Relaxed structures from a DFT study of one Kr atom in phosphosilicate glass with one P to eight Si (modelled as Si32P4O74)

They can include metastable forms, forms that only their symmetry keeps from distorting, and reference structures, such as a clean host or a free molecule. Many lattices were held, and may come from another functional. Learned potentials proposed many of the starting structures, and made any amorphous part.

A cell of the film with one added Kr (1 Kr, 74 O, 4 P and 32 Si atoms), relaxed in r2SCAN+rVV10:
111
Lattice="11.4814 -0.0971 -0.2241 -0.0976 11.6864 0.1578 -0.2229 0.1594 11.5289" pbc="T T T"
O 10.408 3.471 -0.129
Si 5.225 1.026 -0.032
O 9.048 8.352 0.024
Si 3.527 8.197 0.236
O 7.821 3.575 0.332
Si 11.265 2.223 0.39
O 10.25 0.949 0.541
Si 9.217 4.387 0.475
O 8.338 10.872 0.877
O 2.182 0.165 1.059
P 5.909 7.121 1.099
O 3.102 9.444 1.133
O 1.516 4.882 1.218
O 4.34 7.13 1.195
O 6.51 8.448 1.194
O 0.373 8.277 1.365
O 5.502 1.017 1.564
O 10.616 10.438 1.605
P 9.524 11.547 1.664
O 9.521 4.787 1.994
O 0.418 2.719 2.077
Si 2.604 10.61 2.115
O 6.411 6.178 2.223
P 1.457 3.896 2.282
O 2.784 3.095 2.53
Si 0.028 9.359 2.5
O 9.249 0.375 2.813
O 5.271 3.956 2.857
Si 5.089 0.442 3.022
O 1.388 10.058 3.021
O 3.8 11.05 3.076
Si 6.218 5.12 3.454
O 10.716 8.561 3.454
Si 4.044 3.17 3.564
Si 9.236 4.843 3.578
O 1.051 4.482 3.679
O 4.531 1.682 3.918
O 7.671 4.572 3.85
O 6.207 11.386 3.913
O 9.622 6.294 4.153
O 10.138 3.71 4.291
Si 10.607 7.472 4.631
O 5.512 5.745 4.777
Si 0.228 3.732 4.88
O 3.578 4.02 4.853
O 0.78 2.214 4.976
O 3.089 6.692 5.119
O 8.035 9.869 5.164
O 0.545 6.959 5.28
Si 7.019 11.123 5.262
Si 4.066 5.453 5.474
O 7.781 0.818 5.584
O 10.019 8.251 5.904
O 1.897 9.03 5.893
O 10.344 0.922 5.997
Si 1.924 7.414 5.992
Si 0.45 1.289 6.278
O 0.472 4.439 6.314
O 1.166 11.599 6.297
Si 8.655 8.962 6.36
O 6.026 10.705 6.502
Si 8.908 1.369 6.58
O 3.618 10.874 6.654
O 8.742 2.958 6.784
O 7.627 7.782 6.791
Si 2.068 10.358 6.774
O 4.012 5.225 7.075
O 4.671 8.6 7.093
P 4.829 10.045 7.215
Kr 5.03 2.119 7.433
O 2.066 6.91 7.541
O 0.816 2.198 7.597
O 9.021 9.904 7.606
O 8.444 5.377 7.675
Si 0.558 3.803 7.822
O 8.808 0.707 8.067
Si 8.99 3.909 8.073
Si 7.725 6.78 8.051
Si 2.915 5.682 8.204
O 1.76 9.991 8.318
O 10.606 3.941 8.354
O 1.823 4.512 8.554
Si 9.492 11.039 8.635
O 11.094 11.282 8.577
O 6.268 6.524 8.678
O 4.967 10.57 8.681
O 8.644 7.543 9.138
O 8.125 3.325 9.327
O 3.817 6.021 9.523
Si 0.937 10.749 9.479
O 1.993 0.21 9.921
Si 5.399 5.862 9.851
O 5.756 4.301 9.995
O 9.19 10.639 10.144
Si 5.21 10.121 10.226
Si 6.939 3.296 10.439
O 10.905 7.252 10.405
O 6.774 9.812 10.368
Si 9.301 7.3 10.578
O 4.268 8.849 10.56
O 6.22 1.869 10.686
O 0.526 9.741 10.657
O 8.818 5.874 11.122
Si 2.095 1.171 11.211
O 3.555 1.89 11.194
O 0.807 2.165 11.165
O 1.999 7.636 11.173
Si 8.16 9.941 11.168
O 4.779 11.34 11.171
O 5.909 6.529 11.273
Si 0.526 8.271 11.335

A cell of the film with one added Kr (1 Kr, 74 O, 4 P and 32 Si atoms), relaxed in r2SCAN+rVV10:
111
Lattice="11.4814 -0.0971 -0.2241 -0.0976 11.6864 0.1578 -0.2229 0.1594 11.5289" pbc="T T T"
O 10.382 3.503 -0.092
Si 3.546 8.15 0.083
O 9.187 8.43 0.087
O 7.769 3.643 0.263
Si 11.276 2.297 0.467
Si 9.176 4.432 0.467
O 10.266 1.033 0.711
O 4.528 4.568 0.676
P 5.207 5.838 0.877
O 3.131 9.4 0.986
O 2.313 0.159 1.108
O 4.293 7.096 1.081
O 8.505 10.865 1.088
O 1.43 5.069 1.25
O 0.478 8.182 1.335
O 5.446 1.043 1.491
O 10.872 10.478 1.481
P 9.748 11.52 1.797
O 9.46 4.842 1.988
O 0.446 2.859 2.119
O 6.177 5.89 2.11
Si 2.726 10.522 2.054
P 1.467 4.062 2.294
Si 0.163 9.324 2.418
O 2.815 3.295 2.483
Kr 6.84 8.696 2.807
Si 5.056 0.446 2.946
O 9.62 0.18 3.03
O 1.542 9.943 2.987
O 4.002 10.842 2.963
O 5.452 3.632 3.157
O 10.732 8.614 3.333
Si 6.223 5 3.501
Si 3.991 3.106 3.595
Si 9.285 4.927 3.585
O 1.083 4.605 3.72
O 4.207 1.527 3.826
O 7.731 4.721 3.929
O 6.275 11.636 3.871
O 9.745 6.356 4.161
O 10.173 3.758 4.257
Si 10.647 7.615 4.588
O 5.475 5.726 4.741
Si 0.255 3.809 4.887
O 3.529 3.998 4.864
O 0.825 2.297 4.993
O 3.101 6.724 5.1
O 0.598 7.202 5.311
Si 6.989 11.412 5.282
Si 4.036 5.445 5.441
O 7.898 10.083 5.354
O 7.872 1.083 5.457
O 10.007 8.489 5.763
O 10.425 0.959 6.048
Si 2.018 7.549 5.99
O 2.148 9.168 5.96
Si 0.526 1.366 6.298
O 0.451 4.524 6.327
Si 8.66 9.093 6.378
O 1.297 11.703 6.368
Si 8.981 1.493 6.534
O 5.863 11.268 6.472
O 8.902 3.081 6.785
O 7.746 7.816 6.769
O 4.979 8.871 6.79
O 4.005 5.224 7.042
Si 2.102 10.431 6.95
P 5.006 10.247 7.268
O 3.614 10.967 7.282
O 2.143 7.01 7.526
O 0.859 2.287 7.614
O 9.097 9.92 7.681
Si 0.578 3.884 7.834
O 8.5 5.449 7.802
O 8.688 0.76 7.957
Si 9.071 3.974 8.127
Si 7.758 6.864 8.062
Si 2.927 5.732 8.163
O 1.446 9.971 8.349
O 10.674 4.03 8.431
O 1.831 4.6 8.552
O 6.25 6.637 8.568
O 5.566 10.427 8.727
Si 9.366 11.149 8.669
O 10.947 11.464 8.795
O 8.555 7.668 9.219
O 8.233 3.274 9.332
O 3.848 6.047 9.455
Si 0.771 10.786 9.565
O 5.871 4.284 9.672
Si 5.431 5.829 9.68
O 1.925 0.168 9.983
O 8.842 10.809 10.135
Si 5.301 10.099 10.301
Si 6.961 3.306 10.351
O 10.886 7.221 10.363
O 4.278 8.859 10.429
O 6.201 1.907 10.626
Si 9.296 7.35 10.603
O 0.352 9.746 10.708
O 1.996 7.675 10.96
O 6.667 9.665 11.019
O 4.731 11.4 11.042
O 3.514 1.92 11.111
O 8.79 5.929 11.127
Si 2.088 1.164 11.244
O 5.853 6.435 11.166
O 0.796 2.151 11.251
Si 0.522 8.237 11.276
Si 8.198 9.994 11.341
Si 4.962 1.239 11.419

A cell of the film with one added Kr (1 Kr, 74 O, 4 P and 32 Si atoms), relaxed in r2SCAN+rVV10:
111
Lattice="11.4814 -0.0971 -0.2241 -0.0976 11.6864 0.1578 -0.2229 0.1594 11.5289" pbc="T T T"
Si 5.175 1.04 -0.037
O 10.307 3.376 0.01
O 9.125 8.297 -0.04
Si 3.582 8.202 0.168
O 7.719 3.705 0.276
Si 11.244 2.187 0.52
Si 9.161 4.412 0.49
O 10.306 0.87 0.745
O 3.127 9.472 1.021
O 8.472 10.743 0.994
O 2.203 0.17 1.121
P 5.935 7.09 1.089
O 1.471 4.907 1.227
O 4.368 7.17 1.179
O 6.601 8.387 1.157
O 0.513 8.059 1.327
O 10.837 10.233 1.289
O 5.399 1.006 1.566
P 9.766 11.282 1.72
O 9.401 4.909 1.998
Si 2.639 10.563 2.092
O 0.434 2.75 2.167
O 6.371 6.162 2.246
P 1.465 3.944 2.314
Si 0.142 9.2 2.394
O 2.815 3.173 2.527
Kr 8.005 2.055 2.744
Si 5.042 0.423 3.034
O 5.319 3.933 2.961
O 1.462 9.916 2.979
O 3.816 10.968 3.092
O 9.654 11.459 3.157
O 10.744 8.532 3.354
Si 6.203 5.164 3.525
Si 4.044 3.172 3.603
Si 9.216 4.957 3.603
O 1.091 4.541 3.714
O 4.461 1.654 3.927
O 6.192 11.405 3.917
O 7.669 4.731 3.986
O 9.613 6.39 4.192
O 10.154 3.825 4.273
Si 10.623 7.556 4.622
O 5.459 5.792 4.818
Si 0.23 3.803 4.9
O 3.57 4.01 4.897
O 0.748 2.273 4.998
O 3.056 6.698 5.153
O 7.994 9.863 5.151
O 0.538 7.019 5.306
Si 6.995 11.119 5.27
Si 4.026 5.457 5.511
O 7.772 0.799 5.615
O 10.059 8.393 5.87
O 1.916 9.073 5.913
O 10.338 0.917 6.001
Si 1.917 7.457 6.025
Si 0.436 1.325 6.287
O 0.462 4.491 6.345
Si 8.647 8.988 6.347
O 1.18 11.65 6.317
O 6.007 10.703 6.496
Si 8.908 1.357 6.598
O 7.665 7.757 6.74
O 3.62 10.931 6.697
O 8.748 2.949 6.779
Si 2.073 10.403 6.795
O 3.972 5.217 7.11
O 4.63 8.634 7.136
P 4.82 10.077 7.242
O 0.777 2.234 7.615
O 2.05 6.946 7.573
O 8.933 9.919 7.626
O 8.372 5.343 7.67
Si 0.529 3.84 7.849
Si 7.728 6.783 8.024
O 8.819 0.718 8.092
Si 8.963 3.898 8.077
Si 2.885 5.708 8.235
O 1.783 10.015 8.336
O 10.574 3.974 8.374
O 1.784 4.55 8.599
O 11.078 11.222 8.558
O 6.273 6.615 8.691
O 5.028 10.618 8.692
Si 9.472 11.031 8.652
O 8.71 7.525 9.069
O 8.114 3.282 9.324
O 3.814 6.055 9.53
Si 0.914 10.717 9.498
O 5.74 4.308 9.848
Si 5.398 5.881 9.82
O 1.914 0.199 9.979
Si 5.266 10.147 10.229
O 9.208 10.666 10.177
O 10.976 7.179 10.314
Si 6.895 3.326 10.398
O 6.826 9.855 10.416
Si 9.374 7.259 10.501
O 4.361 8.842 10.523
O 0.528 9.666 10.644
O 6.171 1.913 10.709
O 8.895 5.834 11.037
O 2.092 7.614 11.057
O 3.504 1.891 11.177
Si 8.224 9.904 11.204
O 4.783 11.352 11.164
Si 2.05 1.165 11.258
O 0.761 2.155 11.255
O 5.907 6.448 11.287
Si 0.598 8.173 11.269

A cell of the film with one added Kr (1 Kr, 74 O, 4 P and 32 Si atoms), relaxed in r2SCAN+rVV10:
111
Lattice="11.4814 -0.0971 -0.2241 -0.0976 11.6864 0.1578 -0.2229 0.1594 11.5289" pbc="T T T"
O 10.349 3.252 -0.137
Si 5.371 1.035 -0.017
O 8.971 8.246 0.02
O 10.778 0.666 0.126
O 7.77 3.816 0.306
Si 3.496 8.244 0.277
O 9.554 5.733 0.402
Si -0.025 2.259 0.473
Si 9.294 4.176 0.685
O 2.305 0.307 0.948
P 9.512 11.586 1.031
P 5.882 7.18 1.132
O 1.304 4.898 1.235
O 4.31 7.167 1.219
O 6.444 8.526 1.171
O 3.085 9.497 1.175
O 0.281 8.281 1.356
O 10.249 10.313 1.537
O 5.464 1.088 1.6
O 8.879 0.758 1.79
O 0.529 2.588 1.997
Si 2.556 10.733 2.048
P 1.397 3.887 2.275
O 9.454 3.914 2.252
O 6.384 6.292 2.303
Si -0.102 9.433 2.405
O 2.829 3.286 2.502
O 1.211 10.282 2.805
Si 5.005 0.525 3.049
O 5.346 4.044 2.992
O 3.69 11.154 3.099
O 9.994 6.115 3.541
O 10.775 8.62 3.459
Si 4.044 3.293 3.597
Si 9.274 4.677 3.646
Si 6.227 5.27 3.576
O 0.926 4.403 3.677
O 4.46 1.779 3.932
O 7.709 4.836 4.027
O 6.099 11.459 3.98
Kr 10.418 11.504 4.175
Si 10.531 7.357 4.405
O 10.113 3.785 4.713
O 3.527 4.125 4.878
O 5.431 5.881 4.862
Si 0.252 3.787 5.026
O 0.81 2.278 5.167
O 2.957 6.773 5.166
O 7.662 9.747 5.281
Si 6.907 11.172 5.326
O 0.382 7.087 5.448
O 9.364 7.737 5.429
O 7.978 0.733 5.467
Si 3.969 5.557 5.533
O 1.837 9.15 5.897
Si 1.814 7.529 6.046
Si 8.607 8.863 6.256
O 10.406 1.263 6.432
O 0.671 4.567 6.379
Si 0.518 1.454 6.544
O 5.934 11.119 6.643
O 1.124 11.714 6.551
Si 8.833 1.302 6.704
O 3.536 10.986 6.731
O 9.677 9.881 6.948
Si 2.013 10.419 6.865
O 8.4 2.818 6.963
O 3.872 5.31 7.135
O 4.829 8.818 7.052
P 4.809 10.259 7.28
O 8.27 5.377 7.425
O 7.779 8.049 7.374
O 2.035 7.099 7.606
O 0.982 2.393 7.798
Si 0.555 3.973 7.906
O 8.663 0.299 7.99
Si 8.854 3.971 8
O 10.484 4.02 8.191
Si 7.684 6.682 8.208
Si 2.833 5.848 8.289
Si 9.625 10.759 8.312
O 1.699 9.94 8.378
O 1.683 4.774 8.74
O 6.153 6.507 8.669
O 11.082 11.338 8.71
O 4.84 10.717 8.77
O 8.092 3.551 9.37
O 9.179 9.741 9.454
Si 0.95 10.776 9.54
O 3.756 6.144 9.599
O 8.544 6.709 9.561
O 2.059 0.245 9.857
Si 5.328 5.899 9.905
O 5.631 4.319 10.037
O 6.714 9.557 10.141
Si 5.213 10.109 10.237
O 10.906 7.309 10.353
Si 6.907 3.423 10.463
O 4.189 8.911 10.576
O 6.361 1.927 10.74
Si 8.197 9.678 10.725
O 0.554 9.816 10.761
Si 9.385 7.075 10.861
O 3.743 1.885 11.034
O 1.052 2.376 11.036
Si 2.25 1.274 11.084
O 1.974 7.664 11.224
O 5.896 6.547 11.323
Si 0.506 8.302 11.343
O 5.038 11.317 11.273
O 8.352 11.123 11.476

A cell of the film with one added Kr (1 Kr, 74 O, 4 P and 32 Si atoms), relaxed in r2SCAN+rVV10:
111
Lattice="11.5251 -0.2075 0.1174 -0.204 11.3472 0.2688 0.1155 0.2684 11.8634" pbc="T T T"
O 9.004 0.126 0.337
Si 1.626 0.351 0.259
O 1.102 5.975 0.336
Si 7.211 7.085 0.433
P 7.617 0.756 0.756
O 9.594 3.173 0.836
Si 3.104 2.785 1.215
O 1.593 10.248 1.229
O 2.057 1.545 1.271
O 7.905 5.884 1.254
O 7.3 8.418 1.373
O 6.521 10.911 1.463
Si 1.911 5.684 1.692
O 2.429 4.16 1.752
O 3.136 6.747 1.753
O 4.792 8.925 1.92
O 7.982 1.49 2.115
O 4.344 2.466 2.222
Si 6.313 9.443 2.15
Si 9.09 2.697 2.269
O 0.048 8.456 2.612
Si 1.226 9.571 2.642
Si 3.744 7.931 2.667
Si 8.365 5.583 2.768
O 0.859 5.92 2.885
O 8.44 3.973 2.997
O 9.786 6.291 2.984
O 10.33 2.134 3.131
O 2.541 8.845 3.242
Si 11.255 6.795 3.392
O 0.829 10.803 3.611
O 6.594 9.653 3.728
Si 4.65 2.76 3.779
O 7.25 6.056 3.858
O 4.489 7.228 3.903
O 5.337 4.205 3.955
O 5.657 1.685 4.425
O 0.825 3.035 4.547
Si 10.883 2.117 4.645
O 3.231 2.571 4.59
Si 6.387 5.071 4.837
O 11.309 6.861 4.996
O 11.069 0.588 5.143
Si 0.451 10.965 5.157
P 2.114 3.304 5.405
Si 6.571 9.64 5.351
Si 4.695 7.261 5.495
O 9.876 2.961 5.574
O 2.398 4.706 5.643
O 7.434 4.177 5.665
O -0.074 9.56 5.715
O 8.077 9.293 5.819
Si 6.191 1.228 5.884
O 5.505 5.926 5.895
O 5.586 8.513 5.917
O 6.011 10.972 6.072
O 1.739 11.351 6.07
O 7.727 1.657 6.157
O 3.242 7.512 6.169
Si 8.444 3.096 6.306
Si 11.313 7.81 6.27
O 1.899 2.42 6.701
O 5.27 1.933 7.036
O 9.886 7.734 7.017
O 1.01 7.565 7.113
Si 1.824 0.85 7.177
Si 8.814 8.942 7.207
P 2.491 7.327 7.512
O 9.521 10.319 7.689
O 8.684 3.526 7.839
Kr 11.465 4.536 7.767
O 0.42 0.482 7.915
O 2.991 0.49 8.2
O 2.822 6.119 8.244
O 7.789 8.464 8.343
O 2.829 8.629 8.343
Si 5.151 2.507 8.567
O 7.648 5.841 8.661
Si 10.626 10.57 8.818
O 3.774 3.327 8.879
O 6.358 3.497 8.909
Si 7.771 4.255 8.964
O 11.238 9.068 9.132
Si 7.322 7.284 9.316
O 5.715 7.425 9.474
Si 3.722 0.348 9.645
O 5.068 1.225 9.566
O 0.575 7.12 9.868
Si 2.998 8.898 9.947
O 3.967 10.157 10.125
Si 3.437 4.156 10.233
O 1.906 4.675 10.246
O 9.942 11.077 10.165
P 0.165 8.566 10.348
O 8.44 4.156 10.422
O 10.218 2.227 10.498
O 4.54 5.293 10.482
O 1.543 9.286 10.58
Si 0.798 5.727 10.743
Si 4.876 6.823 10.721
O 2.654 0.718 10.793
O 7.967 7.475 10.807
O 3.502 7.654 10.806
O 10.908 4.787 10.868
Si 10.308 0.743 11.121
Si 9.797 3.663 11.108
O 3.657 3.207 11.541
O 7.142 1.888 11.612
O 10.771 8.439 11.586
O 0.184 0.783 11.756
O 5.756 6.99 12.069

A cell of the film with one added Kr (1 Kr, 74 O, 4 P and 32 Si atoms), relaxed in r2SCAN+rVV10:
111
Lattice="11.5251 -0.2075 0.1174 -0.204 11.3472 0.2688 0.1155 0.2684 11.8634" pbc="T T T"
O 8.935 0.159 0.239
Si 1.611 0.35 0.254
O 1.055 5.941 0.327
Si 7.175 7.123 0.445
P 7.573 0.794 0.721
O 9.708 3.171 0.808
O 7.863 5.903 1.24
O 1.64 10.27 1.248
O 2.003 1.57 1.251
Si 3.088 2.78 1.252
O 7.277 8.445 1.399
O 6.509 10.945 1.491
O 2.428 4.171 1.747
Si 1.883 5.679 1.68
O 3.09 6.764 1.744
O 4.771 8.92 1.873
O 7.992 1.551 2.049
Si 9.136 2.719 2.232
Si 6.27 9.47 2.156
O 4.262 2.456 2.335
O 0.168 8.421 2.538
Si 8.387 5.619 2.735
Si 3.755 7.921 2.655
Si 1.299 9.572 2.656
O 0.834 5.877 2.882
O 9.795 6.365 2.899
O 8.511 4.011 2.953
O 10.316 2.104 3.141
Kr 9.412 10.124 3.156
Si 11.272 6.806 3.346
O 2.605 8.862 3.282
O 0.893 10.771 3.658
O 6.447 9.664 3.753
Si 4.646 2.811 3.863
O 7.301 6.086 3.853
O 4.511 7.206 3.883
O 5.402 4.233 3.964
O 5.659 1.72 4.477
O 0.87 2.945 4.49
Si 10.902 2.081 4.643
O 3.287 2.741 4.781
Si 6.446 5.112 4.845
O 11.282 6.922 4.941
O 11.081 0.552 5.154
Si 0.506 10.958 5.199
Si 6.49 9.646 5.373
P 2.029 3.365 5.469
Si 4.661 7.262 5.486
O 9.951 2.967 5.598
O 7.513 4.238 5.675
O 2.116 4.791 5.711
O 7.981 9.207 5.816
O 0.061 9.547 5.824
Si 6.231 1.266 5.923
O 5.553 5.976 5.89
O 5.435 8.582 5.944
O 3.181 7.409 6.138
O 6.069 11.012 6.111
O 1.782 11.441 6.077
O 7.758 1.732 6.206
Si 8.521 3.155 6.329
Si 11.319 7.782 6.272
O 1.779 2.488 6.766
O 9.866 7.724 6.966
O 5.291 1.924 7.076
O 0.945 7.36 7.111
Si 1.796 0.902 7.198
Si 8.779 8.91 7.181
P 2.446 7.217 7.492
O 9.501 10.292 7.635
O 8.813 3.633 7.845
O 0.404 0.442 7.904
O 2.973 0.571 8.214
O 2.846 6.049 8.254
O 2.738 8.56 8.292
O 7.789 8.453 8.352
Si 5.208 2.477 8.61
O 7.635 5.842 8.715
Si 10.602 10.528 8.777
O 3.854 3.324 8.93
O 6.458 3.43 8.899
Si 7.83 4.26 8.982
O 11.2 9.018 9.094
Si 7.304 7.295 9.337
O 5.695 7.438 9.473
Si 3.712 0.345 9.64
O 5.086 1.182 9.588
O 0.604 7.101 9.845
Si 2.946 8.873 9.886
O 3.918 10.134 10.039
O 9.922 11.036 10.129
Si 3.494 4.139 10.282
O 1.961 4.65 10.27
P 0.144 8.536 10.317
O 8.471 4.133 10.45
O 10.25 2.196 10.454
O 4.577 5.294 10.528
O 1.506 9.291 10.543
O 10.955 4.742 10.717
Si 0.83 5.703 10.708
Si 4.855 6.843 10.723
O 2.658 0.713 10.802
O 7.937 7.52 10.825
O 3.459 7.643 10.766
Si 10.296 0.711 11.078
Si 9.858 3.637 11.07
O 7.041 1.91 11.6
O 3.712 3.194 11.596
O 10.746 8.389 11.551
O 0.157 0.716 11.745
O 5.716 7.052 12.077

A cell of the film with one added Kr (1 Kr, 74 O, 4 P and 32 Si atoms), relaxed in r2SCAN+rVV10:
111
Lattice="11.5251 -0.2075 0.1174 -0.204 11.3472 0.2688 0.1155 0.2684 11.8634" pbc="T T T"
Si 1.631 0.376 0.245
O 9.001 0.052 0.31
O 1.083 5.948 0.284
Si 7.203 7.096 0.344
P 7.62 0.72 0.691
O 9.636 3.14 0.8
O 7.878 5.878 1.153
O 1.524 10.256 1.188
O 2.175 1.497 1.285
Si 3.145 2.801 1.253
O 7.325 8.43 1.27
O 6.475 10.9 1.371
Si 1.91 5.662 1.635
O 2.315 4.112 1.703
O 3.225 6.618 1.68
O 4.805 8.867 1.88
O 7.974 1.451 2.052
Si 6.325 9.421 2.064
Si 9.058 2.678 2.218
O 4.345 2.666 2.346
O -0.071 8.444 2.485
Si 3.74 7.856 2.589
Si 1.143 9.512 2.562
Si 8.366 5.561 2.652
O 9.845 6.142 2.808
O 8.342 3.949 2.896
O 0.923 5.987 2.857
O 10.271 2.139 3.13
O 2.432 8.676 3.063
Si 11.228 6.781 3.293
O 6.707 9.635 3.616
O 0.761 10.684 3.612
O 7.351 6.155 3.777
Kr 3.834 11.164 3.805
Si 4.699 2.993 3.891
O 4.463 7.253 3.89
O 5.367 4.447 4.039
O 0.91 2.831 4.448
O 5.809 1.993 4.491
Si 10.891 2.084 4.614
O 3.336 2.811 4.796
Si 6.513 5.259 4.853
O 11.182 6.908 4.891
O 10.98 0.531 5.098
Si 6.649 9.716 5.234
Si 0.396 10.926 5.153
P 2.015 3.342 5.452
Si 4.721 7.407 5.467
O 10.027 3.056 5.574
O 7.586 4.362 5.657
O 1.991 4.77 5.695
O 8.098 9.215 5.744
O 5.471 8.779 5.798
O -0.038 9.524 5.805
Si 6.354 1.366 5.875
O 5.699 6.194 5.904
O 6.293 11.14 5.884
O 1.68 11.412 6.026
O 7.848 1.858 6.238
O 3.265 7.509 6.171
Si 11.285 7.745 6.236
Si 8.602 3.282 6.314
O 1.799 2.449 6.746
O 0.975 7.351 7.008
O 9.866 7.676 7.003
O 5.352 1.841 7.066
Si 1.778 0.859 7.165
Si 8.795 8.889 7.159
P 2.455 7.229 7.466
O 9.482 10.259 7.699
O 8.89 3.75 7.832
O 0.397 0.414 7.901
O 2.972 0.507 8.162
O 2.85 6.036 8.191
O 7.705 8.429 8.234
O 2.672 8.547 8.322
Si 5.262 2.405 8.596
O 7.502 5.821 8.65
Si 10.623 10.482 8.804
O 3.918 3.276 8.913
O 6.541 3.323 8.878
Si 7.836 4.274 8.958
O 11.222 8.963 9.072
Si 7.235 7.292 9.248
O 5.637 7.489 9.427
Si 3.689 0.307 9.609
O 5.084 1.112 9.571
O 0.581 7.014 9.788
Si 2.895 8.827 9.918
O 3.855 10.094 10.073
O 2.016 4.625 10.24
O 10.028 10.965 10.203
Si 3.548 4.113 10.251
P 0.106 8.437 10.291
O 10.106 2.148 10.433
O 8.487 4.227 10.425
O 4.633 5.277 10.447
O 1.453 9.192 10.598
O 11.014 4.618 10.748
Si 0.854 5.642 10.686
Si 4.85 6.831 10.68
O 7.929 7.493 10.711
O 2.632 0.718 10.758
O 3.433 7.586 10.766
Si 10.311 0.701 11.108
Si 9.818 3.608 11.064
O 7.195 1.869 11.534
O 10.666 8.245 11.49
O 3.768 3.209 11.594
O 0.189 0.902 11.771
O 5.738 7.038 12.014

A cell of the film with one added Kr (1 Kr, 74 O, 4 P and 32 Si atoms), relaxed in r2SCAN+rVV10:
111
Lattice="11.5251 -0.2075 0.1174 -0.204 11.3472 0.2688 0.1155 0.2684 11.8634" pbc="T T T"
O 11.469 0.404 0.203
O 8.888 0.086 0.315
Si 1.528 0.437 0.321
O 1.062 5.913 0.304
Si 7.188 7.154 0.379
P 7.556 0.8 0.775
O 9.661 3.138 0.829
O 7.879 5.963 1.216
O 2.035 1.614 1.31
Si 3.122 2.819 1.278
O 7.295 8.515 1.28
O 1.567 10.329 1.254
O 6.413 10.988 1.476
Si 1.888 5.712 1.668
O 3.077 6.816 1.73
O 2.469 4.218 1.764
O 4.793 8.934 1.97
O 7.988 1.503 2.128
Si 6.308 9.487 2.123
Si 9.091 2.719 2.262
O 4.282 2.49 2.373
O 0.047 8.467 2.515
Si 1.197 9.601 2.641
Si 8.347 5.633 2.72
Si 3.709 7.958 2.684
O 8.424 4.02 2.928
O 0.827 5.933 2.854
O 9.77 6.33 2.947
O 10.289 2.156 3.175
O 2.52 8.898 3.249
Si 11.239 6.831 3.338
O 0.734 10.776 3.648
O 6.688 9.683 3.678
O 7.25 6.115 3.824
Si 4.637 2.825 3.913
O 4.401 7.212 3.927
O 5.395 4.241 4.027
O 5.632 1.723 4.533
O 0.86 2.924 4.518
Si 10.871 2.107 4.673
O 3.273 2.757 4.823
Si 6.443 5.149 4.865
O 11.314 6.959 4.931
O 10.987 0.565 5.174
Si 0.412 10.974 5.202
Si 6.663 9.659 5.297
P 2.003 3.366 5.505
Si 4.696 7.322 5.503
O 9.958 3.027 5.631
O 7.541 4.314 5.694
O 1.918 0.118 5.775
O 2.072 4.793 5.752
O 5.573 8.613 5.825
O 8.15 9.22 5.756
Si 6.262 1.248 5.946
O 5.556 6.018 5.91
O -0.002 9.569 5.864
O 6.224 11.011 6.052
O 7.757 1.801 6.22
O 3.279 7.561 6.254
Si 11.346 7.783 6.282
Si 8.525 3.215 6.355
O 1.751 2.482 6.799
O 9.914 7.669 7.011
O 5.302 1.786 7.148
O 1.002 7.387 7.093
Si 1.745 0.885 7.192
Si 8.811 8.846 7.178
P 2.48 7.282 7.554
O 9.442 10.216 7.785
O 0.357 0.402 7.89
O 8.812 3.661 7.879
O 2.914 0.53 8.214
O 7.703 8.284 8.178
O 2.887 6.098 8.284
O 2.671 8.605 8.411
Si 5.187 2.41 8.653
O 7.431 5.748 8.71
O 3.889 3.36 8.91
Si 10.615 10.469 8.85
O 6.501 3.256 8.967
Si 7.788 4.211 9.019
O 11.222 8.955 9.114
Si 7.208 7.239 9.272
O 5.616 7.483 9.463
Si 3.548 0.368 9.697
O 4.919 1.201 9.703
O 0.561 7.008 9.819
Kr 6.971 10.678 9.908
Si 2.846 8.866 10.018
O 3.742 10.171 10.216
Si 3.524 4.137 10.285
O 1.984 4.617 10.252
P 0.061 8.413 10.336
O 10.088 10.955 10.275
O 10.091 2.133 10.463
O 8.464 4.198 10.474
O 4.594 5.302 10.547
O 10.987 4.613 10.743
Si 0.829 5.63 10.703
Si 4.832 6.86 10.736
O 7.901 7.483 10.731
O 1.391 9.169 10.701
O 2.431 0.801 10.776
O 3.424 7.628 10.835
Si 9.809 3.597 11.092
Si 10.254 0.697 11.173
O 10.589 8.193 11.506
O 3.734 3.201 11.612
O 7.102 1.987 11.668
O 5.72 7.088 12.068
